Relaxed structures: Ge2P2Te

Sheets with different numbers of (0001) layers were taken from layered Ge2P2Te, stacked as in the bulk. Indices refer to the conventional cell of the ordered crystal (P-3m1). Each sheet stands free in vacuum, and its atoms and in-plane lattice relaxed.

Ge2P2Te (P-3m1), relaxed in PBE+D3(BJ) (Quantum ESPRESSO):
{"group": "P-3m1", "cell": {"a": 3.6, "c": 10.022}, "sites": [["Ge", "2c", 0, 0, 0.2201], ["P", "2d", "1/3", "2/3", 0.8886], ["Te", "1b", 0, 0, 0.5]]}

A sheet of Ge2P2Te (P-3m1), 1 layer, relaxed in PBE+D3(BJ) (Quantum ESPRESSO):
5
Lattice="3.604 0 0 -1.802 3.1212 0 0 0 20.7812" pbc="T T F"
P 0 2.081 6.535
Ge 0 0 7.596
Te 0 0 10.391
Ge 0 0 13.185
P 1.802 1.04 14.246

A sheet of Ge2P2Te (P-3m1), 2 layers, relaxed in PBE+D3(BJ) (Quantum ESPRESSO):
10
Lattice="3.5944 0 0 -1.7972 3.1129 0 0 0 30.8076" pbc="T T F"
P 0 2.075 6.471
Ge 0 0 7.54
Te 0 0 10.31
Ge 0 0 13.167
P 1.797 1.038 14.256
P 0 2.075 16.552
Ge 0 0 17.64
Te 0 0 20.497
Ge 0 0 23.267
P 1.797 1.038 24.337

A sheet of Ge2P2Te (P-3m1), 3 layers, relaxed in PBE+D3(BJ) (Quantum ESPRESSO):
15
Lattice="3.5944 0 0 -1.7972 3.1128 0 0 0 40.8341" pbc="T T F"
P 0 2.075 6.424
Ge 0 0 7.494
Te 0 0 10.264
Ge 0 0 13.117
P 1.797 1.038 14.204
P 0 2.075 16.517
Ge 0 0 17.605
Te 0 0 20.417
Ge 0 0 23.229
P 1.797 1.038 24.318
P 0 2.075 26.631
Ge 0 0 27.717
Te 0 0 30.57
Ge 0 0 33.341
P 1.797 1.038 34.41
